Relaxed structures from a DFT study of Sn at the coincidence interface of Mo(110) with O-terminated α-quartz SiO2(0001)

They can include metastable forms and reference structures, such as a clean host or a free molecule. Learned potentials proposed many of the starting structures, and made any amorphous part.

A periodic cell (Mo101O72Si30Sn), relaxed in r2SCAN with the first 35 atoms held:
204
Lattice="-5.4572 7.7176 0 -11.8239 -5.1451 0 0.0711 -0.8247 23.7967" pbc="T T T"
Mo -11.497 -1.322 0.016
Mo -6.066 6.372 0.036
Mo -10.755 -3.882 0.142
Mo -14.227 -1.244 0.085
Mo -3.311 -1.147 0.101
Mo -9.755 1.146 0.109
Mo -10.728 4.047 0.104
Mo -8.928 -1.288 0.152
Mo -15.163 1.236 0.177
Mo -4.249 1.394 0.173
Mo -5.194 3.97 0.153
Si -12.531 -2.792 21.05
Si -7.523 -2.19 21.165
Si -2.848 -1.933 21.163
Si -14.877 1.474 21.179
Si -10.098 1.715 21.177
Si -5.642 1.717 21.191
O -11.284 -2.181 21.86
O -13.486 1.748 22.001
O -7.02 1.66 22.048
O -8.462 -3.113 22.134
O -4.182 -2.129 22.053
O -1.855 1.932 22.136
O -6.837 -1.115 22.19
O -10.925 0.724 22.181
O -9.459 2.805 22.216
O -1.784 -1.354 22.317
O -4.506 1.902 22.337
O -16.039 1.476 22.351
Mo -13.236 3.101 23.634
Mo -7.103 0.399 23.694
Mo -1.542 0.508 23.728
Mo -12.432 0.595 23.664
Mo -7.851 2.904 23.659
Mo -5.852 -2.061 23.792
Mo -11.581 2.623 2.141
Mo -11.577 -5.106 2.207
Mo -9.719 -2.566 2.224
Mo -7.015 -2.51 2.249
Mo -13.318 0.017 2.227
Mo -10.663 0.046 2.241
Mo -7.885 -0.004 2.244
Mo -5.2 0.038 2.206
Mo -14.244 2.588 2.199
Mo -8.791 2.592 2.156
Mo -6.117 2.617 2.203
Mo -3.337 2.596 2.224
Mo -9.71 5.159 2.214
Mo -7.016 5.181 2.208
Mo -12.465 -2.542 2.253
Mo -2.423 0.03 2.281
Mo -4.25 5.176 2.263
Mo -6.074 -1.273 4.446
Mo -9.733 1.326 4.433
Mo -6.997 1.314 4.448
Mo -10.618 3.879 4.431
Mo -7.906 3.884 4.445
Mo -10.619 -3.837 4.47
Mo -14.266 -1.25 4.477
Mo -11.535 -1.274 4.472
Mo -3.362 -1.256 4.461
Mo -8.824 -1.244 4.46
Mo -15.176 1.319 4.453
Mo -12.444 1.319 4.459
Mo -4.27 1.315 4.468
Mo -1.538 1.315 4.459
Mo -13.346 3.882 4.45
Mo -5.179 3.879 4.465
Mo -6.076 6.447 4.475
Mo -11.525 -5.108 6.676
Mo -12.441 -2.538 6.666
Mo -9.704 -2.55 6.685
Mo -6.989 -2.548 6.673
Mo -13.364 0.025 6.674
Mo -10.625 0.037 6.675
Mo -7.895 0.024 6.664
Mo -5.168 0.035 6.679
Mo -2.434 0.024 6.677
Mo -14.269 2.6 6.691
Mo -11.54 2.604 6.688
Mo -8.809 2.609 6.676
Mo -6.082 2.609 6.683
Mo -3.356 2.607 6.686
Mo -9.715 5.166 6.683
Mo -6.988 5.175 6.687
Mo -4.252 5.172 6.703
Mo -10.602 -3.805 8.917
Mo -14.275 -1.269 8.946
Mo -6.062 -1.292 8.905
Mo -3.364 -1.272 8.916
Mo -11.513 -1.192 8.884
Mo -8.824 -1.229 8.911
Mo -15.165 1.311 8.936
Mo -12.452 1.321 8.887
Mo -9.691 1.335 8.906
Mo -7.004 1.343 8.895
Mo -4.225 1.28 8.897
Mo -1.551 1.271 8.882
Mo -10.615 3.873 8.942
Mo -7.913 3.905 8.949
Mo -6.076 6.46 8.881
Mo -13.365 3.885 8.963
Mo -5.159 3.901 8.951
Mo -11.517 2.478 10.949
Mo -6.997 5.324 10.942
Mo -7.834 -0.013 10.974
Mo -5.204 0.051 10.956
Mo -11.476 -5.113 11.062
Sn -12.456 -2.506 11.113
Mo -7.079 -2.387 11.141
Mo -5.988 2.44 11.064
Mo -9.581 -2.493 11.24
Mo -13.371 0.107 11.159
Mo -10.73 0.056 11.174
Mo -2.264 0.102 11.221
Mo -14.238 2.621 11.162
Mo -3.52 2.575 11.243
Mo -4.285 5.173 11.159
Mo -8.788 2.76 11.259
Mo -9.76 4.998 11.264
O -4.041 -0.815 12.474
O -8.953 0.818 12.543
O -10.118 -4.176 12.607
O -14.823 -0.919 12.612
O -12.698 2.903 12.632
O -7.22 2.848 12.736
O -5.819 5.038 12.669
O -5.814 -2.715 12.847
O -10.214 -1.315 12.887
O -0.584 -0.029 12.934
O -2.962 1.381 12.888
O -12.67 0.27 13.105
Si -9.318 -0.258 13.741
Si -3.698 0.203 13.723
Si -11.894 3.784 13.737
Si -6.487 3.965 13.676
Si -11.121 -4.774 13.819
Si -13.703 -0.711 13.842
O -13.007 -2.098 14.27
O -15.701 1.726 14.395
O -8.015 -0.9 14.456
O -10.738 2.954 14.511
O -5.319 3.242 14.517
O -4.98 0.66 14.588
O -2.681 -0.522 14.731
O -7.524 4.638 14.703
O -7.505 -3.43 14.842
O -10.179 0.429 14.908
O -11.494 -3.917 15.138
O -14.348 -0.237 15.242
Si -5.422 1.944 15.467
Si -12.504 -2.758 15.65
Si -7.807 -2.038 15.598
Si -10.544 1.81 15.644
Si -8.11 5.839 15.593
Si -15.284 0.967 15.748
O -4.138 -2.312 16.026
O -6.928 1.725 15.982
O -9.135 -2.187 16.473
O -11.901 1.595 16.464
O -1.919 1.857 16.545
O -4.78 5.523 16.457
O -11.69 -1.749 16.619
O -6.595 -1.688 16.588
O -9.372 2.201 16.686
O -4.496 2.22 16.739
O -14.471 1.894 16.794
O -7.256 6.157 16.919
Si -5.151 -1.966 17.228
Si -7.893 1.92 17.259
Si -10.344 -1.91 17.495
Si -3.11 2.336 17.533
Si -13.051 1.804 17.565
Si -5.79 6.09 17.577
O -4.696 -0.609 17.96
O -11.631 -5.342 18.056
O -14.758 -1.303 18.089
O -7.799 0.579 18.161
O -7.454 3.182 18.168
O -10.579 4.522 18.275
O -10.104 -0.561 18.358
O -12.798 3.181 18.378
O -10.422 -3.126 18.535
O -13.043 0.578 18.613
O -3.219 1.375 18.823
O -5.84 5.137 18.866
Si -10.965 -4.461 19.224
Si -8.782 -0.169 19.209
Si -13.914 -0.602 19.278
Si -4.068 0.083 19.265
Si -11.533 3.668 19.263
Si -6.71 3.902 19.406
O -12.978 -1.715 19.942
O -8.185 -1.515 19.857
O -10.84 2.367 19.903
O -2.997 -0.877 19.977
O -15.2 2.552 20.02
O -5.666 2.942 20.152
O -12.129 -4.157 20.291
O -5.272 0.418 20.297
O -14.851 0.027 20.442
O -6.406 -3.147 20.535
O -8.991 0.808 20.455
O -7.785 4.409 20.5

A periodic cell (Mo100O72Si30Sn), relaxed in r2SCAN with the first 35 atoms held:
203
Lattice="-5.4572 7.7176 0 -11.8239 -5.1451 0 0.0711 -0.8247 23.7967" pbc="T T T"
Mo -11.497 -1.322 0.016
Mo -6.066 6.372 0.036
Mo -10.755 -3.882 0.142
Mo -14.227 -1.244 0.085
Mo -3.311 -1.147 0.101
Mo -9.755 1.146 0.109
Mo -10.728 4.047 0.104
Mo -8.928 -1.288 0.152
Mo -15.163 1.236 0.177
Mo -4.249 1.394 0.173
Mo -5.194 3.97 0.153
Si -12.531 -2.792 21.05
Si -7.523 -2.19 21.165
Si -2.848 -1.933 21.163
Si -14.877 1.474 21.179
Si -10.098 1.715 21.177
Si -5.642 1.717 21.191
O -11.284 -2.181 21.86
O -13.486 1.748 22.001
O -7.02 1.66 22.048
O -8.462 -3.113 22.134
O -4.182 -2.129 22.053
O -1.855 1.932 22.136
O -6.837 -1.115 22.19
O -10.925 0.724 22.181
O -9.459 2.805 22.216
O -1.784 -1.354 22.317
O -4.506 1.902 22.337
O -16.039 1.476 22.351
Mo -13.236 3.101 23.634
Mo -7.103 0.399 23.694
Mo -1.542 0.508 23.728
Mo -12.432 0.595 23.664
Mo -7.851 2.904 23.659
Mo -5.852 -2.061 23.792
Mo -11.587 2.618 2.141
Mo -11.586 -5.106 2.209
Mo -9.729 -2.566 2.223
Mo -7.021 -2.513 2.25
Mo -13.325 0.012 2.232
Mo -10.668 0.044 2.243
Mo -7.893 -0.005 2.248
Mo -5.207 0.037 2.208
Mo -14.249 2.588 2.199
Mo -8.798 2.594 2.158
Mo -6.123 2.617 2.204
Mo -3.342 2.594 2.225
Mo -9.718 5.158 2.215
Mo -7.021 5.181 2.211
Mo -12.471 -2.545 2.253
Mo -2.432 0.028 2.285
Mo -4.257 5.179 2.261
Mo -9.748 1.321 4.438
Mo -7.013 1.312 4.447
Mo -13.364 3.875 4.441
Mo -10.629 3.88 4.442
Mo -7.923 3.879 4.445
Mo -10.637 -3.84 4.471
Mo -11.549 -1.281 4.478
Mo -6.087 -1.273 4.453
Mo -3.375 -1.257 4.465
Mo -14.273 -1.25 4.47
Mo -8.837 -1.248 4.463
Mo -15.191 1.312 4.457
Mo -12.45 1.316 4.457
Mo -4.278 1.311 4.477
Mo -1.553 1.315 4.466
Mo -5.189 3.871 4.467
Mo -6.095 6.445 4.475
Mo -11.56 -5.105 6.68
Mo -9.734 -2.563 6.686
Mo -7.009 -2.553 6.671
Mo -12.465 -2.547 6.694
Mo -13.374 0.004 6.679
Mo -10.655 0.024 6.688
Mo -7.926 0.021 6.661
Mo -5.196 0.034 6.674
Mo -2.452 0.02 6.705
Mo -14.28 2.596 6.679
Mo -11.563 2.595 6.683
Mo -8.821 2.595 6.691
Mo -6.107 2.607 6.674
Mo -3.365 2.588 6.702
Mo -9.737 5.166 6.682
Mo -7.016 5.177 6.685
Mo -4.269 5.164 6.685
Mo -6.134 -1.304 8.85
Mo -10.628 -3.822 8.918
Mo -14.298 -1.273 8.943
Mo -8.901 -1.25 8.881
Mo -3.414 -1.248 8.946
Mo -15.195 1.314 8.891
Mo -12.457 1.299 8.878
Mo -9.734 1.305 8.918
Mo -7.002 1.331 8.914
Mo -4.241 1.3 8.892
Mo -13.384 3.858 8.949
Mo -10.629 3.858 8.944
Mo -7.943 3.908 8.926
Mo -5.181 3.924 8.909
Mo -6.096 6.459 8.871
Mo -11.585 -1.278 9.004
Mo -1.534 1.316 9.011
Mo -8.021 -0.01 10.913
Mo -7.006 5.3 10.946
Mo -11.487 -5.129 11.021
Mo -13.45 0.065 11.049
Mo -11.549 2.439 10.951
Mo -6.007 2.588 10.978
Mo -7.155 -2.4 11.074
Mo -14.218 2.576 11.14
Mo -4.293 5.206 11.123
Mo -9.577 -2.493 11.236
Mo -10.803 -0.035 11.222
Sn -5.288 -0.02 11.171
Mo -2.215 0.098 11.18
Mo -3.556 2.537 11.193
Mo -8.78 2.782 11.318
Mo -9.723 4.898 11.281
O -10.186 -4.131 12.508
O -14.712 -0.978 12.504
O -8.984 0.828 12.585
O -5.919 -2.857 12.746
O -3.922 -1.017 12.67
O -12.723 2.654 12.727
O -5.802 5.064 12.68
O -12.43 -0.07 12.836
O -0.632 0.123 12.844
O -2.99 1.327 12.802
O -7.195 2.837 12.758
O -10.156 -1.39 12.899
Si -13.58 -0.79 13.722
Si -11.953 3.681 13.72
Si -6.446 3.958 13.674
Si -11.159 -4.709 13.76
Si -9.31 -0.28 13.751
Si -3.59 0.145 13.759
O -13.087 -2.186 14.317
O -15.76 1.762 14.301
O -7.999 -0.898 14.472
O -10.746 2.953 14.528
O -5.264 3.225 14.492
O -4.874 0.638 14.608
O -7.461 4.651 14.71
O -7.555 -3.457 14.8
O -2.525 -0.453 14.811
O -10.208 0.398 14.901
O -14.163 -0.043 15.02
O -11.467 -3.905 15.125
Si -5.347 1.93 15.452
Si -7.785 -2.063 15.583
Si -15.198 1.034 15.622
Si -10.506 1.798 15.642
Si -8.005 5.861 15.613
Si -12.487 -2.78 15.686
O -4.04 -2.268 16.042
O -6.843 1.697 15.985
O -4.624 5.518 16.406
O -9.091 -2.183 16.496
O -6.533 -1.75 16.532
O -11.825 1.594 16.518
O -11.654 -1.731 16.59
O -1.839 1.815 16.646
O -9.292 2.187 16.628
O -14.396 1.963 16.677
O -4.42 2.235 16.715
O -7.125 6.114 16.929
Si -5.101 -1.976 17.215
Si -7.83 1.904 17.242
Si -10.32 -1.895 17.489
Si -13.031 1.838 17.543
Si -5.645 6.046 17.547
Si -3.072 2.324 17.566
O -4.705 -0.609 17.968
O -11.52 -5.383 18.053
O -14.718 -1.305 18.08
O -7.77 0.565 18.154
O -7.412 3.17 18.156
O -10.093 -0.543 18.349
O -10.539 4.508 18.263
O -12.79 3.214 18.363
O -10.424 -3.11 18.528
O -13.082 0.62 18.599
O -5.722 5.078 18.824
O -3.245 1.388 18.862
Si -10.941 -4.451 19.225
Si -8.77 -0.159 19.204
Si -13.906 -0.584 19.278
Si -4.086 0.081 19.279
Si -11.518 3.68 19.253
Si -6.665 3.905 19.384
O -8.201 -1.51 19.868
O -10.855 2.372 19.913
O -12.969 -1.686 19.959
O -3.007 -0.869 19.987
O -15.183 2.587 20.05
O -5.65 2.939 20.158
O -12.137 -4.145 20.259
O -5.294 0.408 20.305
O -14.862 0.036 20.431
O -8.984 0.829 20.44
O -6.396 -3.12 20.515
O -7.744 4.442 20.463

A periodic cell (Mo100O72Si30Sn), relaxed in r2SCAN with the first 35 atoms held:
203
Lattice="-5.4572 7.7176 0 -11.8239 -5.1451 0 0.0711 -0.8247 23.7967" pbc="T T T"
Mo -11.497 -1.322 0.016
Mo -6.066 6.372 0.036
Mo -10.755 -3.882 0.142
Mo -14.227 -1.244 0.085
Mo -3.311 -1.147 0.101
Mo -9.755 1.146 0.109
Mo -10.728 4.047 0.104
Mo -8.928 -1.288 0.152
Mo -15.163 1.236 0.177
Mo -4.249 1.394 0.173
Mo -5.194 3.97 0.153
Si -12.531 -2.792 21.05
Si -7.523 -2.19 21.165
Si -2.848 -1.933 21.163
Si -14.877 1.474 21.179
Si -10.098 1.715 21.177
Si -5.642 1.717 21.191
O -11.284 -2.181 21.86
O -13.486 1.748 22.001
O -7.02 1.66 22.048
O -8.462 -3.113 22.134
O -4.182 -2.129 22.053
O -1.855 1.932 22.136
O -6.837 -1.115 22.19
O -10.925 0.724 22.181
O -9.459 2.805 22.216
O -1.784 -1.354 22.317
O -4.506 1.902 22.337
O -16.039 1.476 22.351
Mo -13.236 3.101 23.634
Mo -7.103 0.399 23.694
Mo -1.542 0.508 23.728
Mo -12.432 0.595 23.664
Mo -7.851 2.904 23.659
Mo -5.852 -2.061 23.792
Mo -11.601 2.611 2.143
Mo -11.592 -5.113 2.209
Mo -9.739 -2.572 2.228
Mo -7.034 -2.519 2.246
Mo -13.333 0.006 2.234
Mo -10.681 0.039 2.241
Mo -7.907 -0.012 2.247
Mo -5.216 0.031 2.201
Mo -14.261 2.58 2.203
Mo -8.81 2.586 2.153
Mo -6.134 2.609 2.198
Mo -3.348 2.588 2.223
Mo -9.73 5.152 2.212
Mo -7.029 5.174 2.205
Mo -12.479 -2.551 2.257
Mo -2.437 0.021 2.281
Mo -4.263 5.169 2.264
Mo -6.114 -1.288 4.44
Mo -9.774 1.304 4.439
Mo -7.034 1.301 4.437
Mo -10.653 3.862 4.432
Mo -7.945 3.862 4.432
Mo -10.655 -3.852 4.479
Mo -14.291 -1.267 4.485
Mo -11.566 -1.295 4.489
Mo -8.863 -1.255 4.457
Mo -3.39 -1.275 4.453
Mo -15.205 1.302 4.464
Mo -12.475 1.301 4.467
Mo -4.297 1.297 4.463
Mo -1.564 1.3 4.462
Mo -13.386 3.866 4.46
Mo -5.208 3.86 4.456
Mo -6.105 6.429 4.478
Mo -11.575 -5.132 6.681
Mo -12.493 -2.571 6.709
Mo -9.763 -2.581 6.707
Mo -7.049 -2.581 6.664
Mo -13.405 -0.012 6.703
Mo -10.692 0.004 6.704
Mo -7.962 -0.007 6.664
Mo -5.23 0.007 6.653
Mo -2.473 0.011 6.676
Mo -14.312 2.572 6.695
Mo -11.6 2.574 6.691
Mo -8.867 2.582 6.665
Mo -6.137 2.583 6.658
Mo -3.391 2.569 6.685
Mo -9.772 5.139 6.664
Mo -7.029 5.143 6.67
Mo -4.29 5.14 6.7
Mo -4.311 1.255 8.841
Mo -6.138 6.394 8.842
Mo -10.641 -3.813 8.935
Mo -14.321 -1.318 8.943
Mo -6.151 -1.316 8.873
Mo -3.454 -1.326 8.86
Mo -8.912 -1.25 8.904
Mo -15.243 1.285 8.934
Mo -12.518 1.277 8.9
Mo -9.777 1.283 8.921
Mo -7.071 1.311 8.873
Mo -10.678 3.839 8.937
Mo -5.21 3.847 8.918
Mo -7.983 3.862 8.924
Mo -11.606 -1.292 9.041
Mo -1.593 1.275 8.969
Mo -13.425 3.844 8.974
Mo -5.328 0.022 10.936
Mo -11.575 2.436 10.943
Mo -2.654 -0.16 10.989
Mo -7.943 -0.012 10.954
Mo -6.019 2.412 11.029
Mo -7.042 5.261 10.951
Sn -11.686 -5.071 11.096
Mo -7.149 -2.402 11.085
Mo -13.471 0.058 11.075
Mo -4.316 5.054 11.113
Mo -10.857 -0.044 11.221
Mo -3.543 2.52 11.18
Mo -9.577 -2.524 11.311
Mo -14.252 2.604 11.28
Mo -8.808 2.795 11.286
Mo -9.811 4.943 11.295
O -14.688 -1.058 12.529
O -4.179 -0.842 12.492
O -8.933 0.84 12.573
O -2.896 1.29 12.716
O -12.685 2.688 12.724
O -7.188 2.869 12.719
O -5.817 5.094 12.686
O -5.912 -2.822 12.782
O -9.694 -3.9 12.859
O -10.202 -1.311 12.869
O -12.473 -0.021 12.877
O -12.123 -4.77 13.044
Si -9.302 -0.255 13.737
Si -3.616 0.182 13.661
Si -6.437 3.968 13.668
Si -13.561 -0.85 13.752
Si -11.929 3.702 13.75
Si -10.803 -4.544 13.904
O -12.951 -2.217 14.317
O -8.011 -0.926 14.444
O -15.532 1.815 14.376
O -10.719 2.961 14.535
O -5.243 3.231 14.46
O -2.567 -0.587 14.597
O -4.828 0.679 14.594
O -7.464 4.572 14.745
O -7.503 -3.458 14.864
O -10.182 0.418 14.898
O -14.188 -0.188 15.082
O -11.221 -3.812 15.299
Si -5.3 1.96 15.45
Si -7.773 -2.045 15.601
Si -8.014 5.84 15.562
Si -12.379 -2.763 15.72
Si -15.142 0.97 15.674
Si -10.474 1.811 15.651
O -4.04 -2.267 16.04
O -6.783 1.698 16.007
O -4.644 5.523 16.387
O -9.066 -2.138 16.534
O -6.517 -1.683 16.529
O -11.778 1.6 16.546
O -11.65 -1.652 16.649
O -1.767 1.809 16.637
O -9.246 2.195 16.618
O -4.346 2.275 16.686
O -14.354 1.851 16.775
O -7.123 6.203 16.849
Si -5.09 -1.941 17.213
Si -7.793 1.91 17.246
Si -10.305 -1.861 17.52
Si -3.001 2.342 17.547
Si -5.662 6.082 17.514
Si -12.969 1.812 17.595
O -11.512 -5.365 18.045
O -4.665 -0.575 17.95
O -14.654 -1.28 18.057
O -7.742 0.583 18.174
O -7.397 3.183 18.154
O -10.541 4.552 18.272
O -10.074 -0.512 18.382
O -12.766 3.216 18.376
O -10.415 -3.09 18.546
O -12.982 0.619 18.679
O -3.209 1.412 18.848
O -5.762 5.114 18.795
Si -10.934 -4.442 19.223
Si -8.743 -0.143 19.221
Si -13.875 -0.573 19.285
Si -4.055 0.108 19.269
Si -11.499 3.698 19.261
Si -6.66 3.921 19.383
O -8.175 -1.505 19.861
O -10.814 2.389 19.9
O -12.968 -1.693 19.968
O -2.999 -0.856 19.993
O -15.179 2.591 20.053
O -5.648 2.958 20.169
O -12.131 -4.145 20.26
O -5.277 0.427 20.287
O -14.86 0.041 20.418
O -6.39 -3.129 20.537
O -8.968 0.826 20.467
O -7.749 4.443 20.462

A periodic cell (Mo100O72Si30Sn), relaxed in r2SCAN with the first 35 atoms held:
203
Lattice="-5.4572 7.7176 0 -11.8239 -5.1451 0 0.0711 -0.8247 23.7967" pbc="T T T"
Mo -11.497 -1.322 0.016
Mo -6.066 6.372 0.036
Mo -10.755 -3.882 0.142
Mo -14.227 -1.244 0.085
Mo -3.311 -1.147 0.101
Mo -9.755 1.146 0.109
Mo -10.728 4.047 0.104
Mo -8.928 -1.288 0.152
Mo -15.163 1.236 0.177
Mo -4.249 1.394 0.173
Mo -5.194 3.97 0.153
Si -12.531 -2.792 21.05
Si -7.523 -2.19 21.165
Si -2.848 -1.933 21.163
Si -14.877 1.474 21.179
Si -10.098 1.715 21.177
Si -5.642 1.717 21.191
O -11.284 -2.181 21.86
O -13.486 1.748 22.001
O -7.02 1.66 22.048
O -8.462 -3.113 22.134
O -4.182 -2.129 22.053
O -1.855 1.932 22.136
O -6.837 -1.115 22.19
O -10.925 0.724 22.181
O -9.459 2.805 22.216
O -1.784 -1.354 22.317
O -4.506 1.902 22.337
O -16.039 1.476 22.351
Mo -13.236 3.101 23.634
Mo -7.103 0.399 23.694
Mo -1.542 0.508 23.728
Mo -12.432 0.595 23.664
Mo -7.851 2.904 23.659
Mo -5.852 -2.061 23.792
Mo -11.584 2.613 2.139
Mo -11.579 -5.11 2.208
Mo -9.724 -2.57 2.224
Mo -7.019 -2.517 2.249
Mo -13.321 0.009 2.232
Mo -10.664 0.039 2.242
Mo -7.887 -0.01 2.247
Mo -5.2 0.031 2.206
Mo -14.247 2.582 2.196
Mo -8.794 2.588 2.155
Mo -6.117 2.612 2.204
Mo -3.336 2.59 2.224
Mo -9.713 5.152 2.212
Mo -7.017 5.178 2.209
Mo -12.467 -2.549 2.252
Mo -2.425 0.024 2.281
Mo -4.253 5.171 2.263
Mo -6.077 -1.282 4.448
Mo -9.741 1.312 4.435
Mo -7.002 1.303 4.444
Mo -13.353 3.871 4.445
Mo -10.62 3.868 4.437
Mo -7.911 3.871 4.442
Mo -10.627 -3.848 4.47
Mo -14.266 -1.262 4.473
Mo -11.539 -1.285 4.48
Mo -8.83 -1.255 4.459
Mo -3.362 -1.266 4.46
Mo -15.183 1.307 4.458
Mo -12.449 1.306 4.453
Mo -4.266 1.301 4.473
Mo -1.537 1.308 4.462
Mo -5.178 3.863 4.46
Mo -6.083 6.435 4.476
Mo -11.544 -5.114 6.682
Mo -12.456 -2.561 6.698
Mo -9.726 -2.567 6.688
Mo -6.998 -2.56 6.658
Mo -13.363 0.002 6.679
Mo -10.643 0.013 6.691
Mo -7.91 0.005 6.66
Mo -5.174 0.017 6.667
Mo -2.429 0.006 6.699
Mo -14.271 2.585 6.684
Mo -11.548 2.585 6.679
Mo -8.816 2.58 6.669
Mo -6.095 2.593 6.673
Mo -3.348 2.579 6.698
Mo -9.714 5.15 6.671
Mo -6.989 5.156 6.676
Mo -4.254 5.153 6.684
Mo -6.077 -1.308 8.847
Mo -10.623 -3.83 8.93
Mo -14.282 -1.284 8.942
Mo -8.846 -1.259 8.884
Mo -3.339 -1.251 8.891
Mo -15.19 1.303 8.882
Mo -12.455 1.302 8.891
Mo -9.727 1.281 8.915
Mo -6.992 1.304 8.87
Mo -4.222 1.26 8.87
Mo -10.646 3.839 8.889
Mo -13.376 3.854 8.922
Mo -5.16 3.884 8.912
Mo -6.068 6.437 8.873
Mo -11.545 -1.275 9.001
Mo -1.521 1.308 9.016
Mo -7.944 3.879 8.95
Mo -11.48 -5.152 11.044
Mo -7.815 -0.04 10.957
Mo -13.429 0.09 11.021
Mo -11.53 2.475 11.026
Mo -5.96 2.477 10.956
Mo -6.873 5.288 11.042
Mo -7.108 -2.475 11.084
Mo -5.275 0.006 11.065
Mo -9.581 -2.496 11.188
Mo -10.843 -0.054 11.234
Mo -2.277 0.029 11.154
Mo -8.929 2.34 11.182
Mo -3.528 2.502 11.193
Mo -14.244 2.561 11.159
Mo -4.314 5.181 11.159
Sn -9.645 5.042 11.271
O -7.209 3.207 12.425
O -10.208 -4.062 12.511
O -14.71 -0.998 12.485
O -8.527 0.831 12.737
O -10.047 -1.283 12.826
O -12.399 -0.139 12.787
O -0.619 0.163 12.84
O -3.042 1.228 12.791
O -12.833 2.529 12.786
O -5.68 5.167 12.85
O -6.372 -2.824 12.928
O -5.105 -0.335 12.983
Si -6.411 3.965 13.647
Si -13.579 -0.795 13.689
Si -11.166 -4.658 13.779
Si -9.18 -0.255 13.767
Si -3.844 0.211 13.802
Si -12.208 3.618 13.825
O -13.082 -2.182 14.288
O -2.776 -0.917 14.254
O -15.67 1.881 14.312
O -5.329 2.982 14.324
O -8.021 -1.004 14.589
O -10.913 2.981 14.586
O -10.197 0.446 14.8
O -7.419 4.416 14.813
O -7.808 -3.624 14.97
O -14.163 -0.02 14.969
O -11.569 -3.931 15.171
O -4.412 0.762 15.205
Si -8.07 5.745 15.455
Si -15.181 1.062 15.604
Si -10.555 1.788 15.618
Si -5.337 2.002 15.612
Si -12.583 -2.778 15.696
Si -7.867 -2.172 15.694
O -6.838 1.629 16.032
O -9.493 5.36 16.073
O -4.652 5.549 16.313
O -11.827 1.474 16.541
O -9.156 -2.141 16.631
O -6.549 -1.919 16.572
O -11.751 -1.762 16.641
O -2.039 1.89 16.56
O -9.317 2.175 16.574
O -7.125 6.318 16.635
O -14.393 1.899 16.74
O -4.617 2.657 16.884
Si -5.096 -2.037 17.233
Si -7.894 1.827 17.238
Si -5.729 6.071 17.408
Si -10.429 -1.903 17.565
Si -13.008 1.814 17.571
Si -3.181 2.445 17.579
O -4.741 -0.644 17.966
O -11.592 -5.418 18.057
O -14.67 -1.224 18.11
O -7.887 0.453 18.093
O -7.52 3.042 18.227
O -12.749 3.227 18.321
O -10.47 4.479 18.315
O -10.231 -0.569 18.462
O -10.512 -3.143 18.567
O -5.901 5.035 18.622
O -13.042 0.673 18.71
O -3.322 1.408 18.802
Si -11.002 -4.502 19.234
Si -8.847 -0.196 19.222
Si -13.871 -0.554 19.327
Si -4.11 0.077 19.257
Si -11.504 3.675 19.258
Si -6.718 3.865 19.352
O -8.252 -1.53 19.89
O -10.883 2.358 19.931
O -12.949 -1.693 19.958
O -3.023 -0.848 19.993
O -15.212 2.55 20.026
O -5.66 2.963 20.163
O -12.17 -4.18 20.294
O -5.315 0.416 20.29
O -8.978 0.841 20.432
O -6.399 -3.111 20.505
O -14.855 0.013 20.481
O -7.75 4.449 20.456
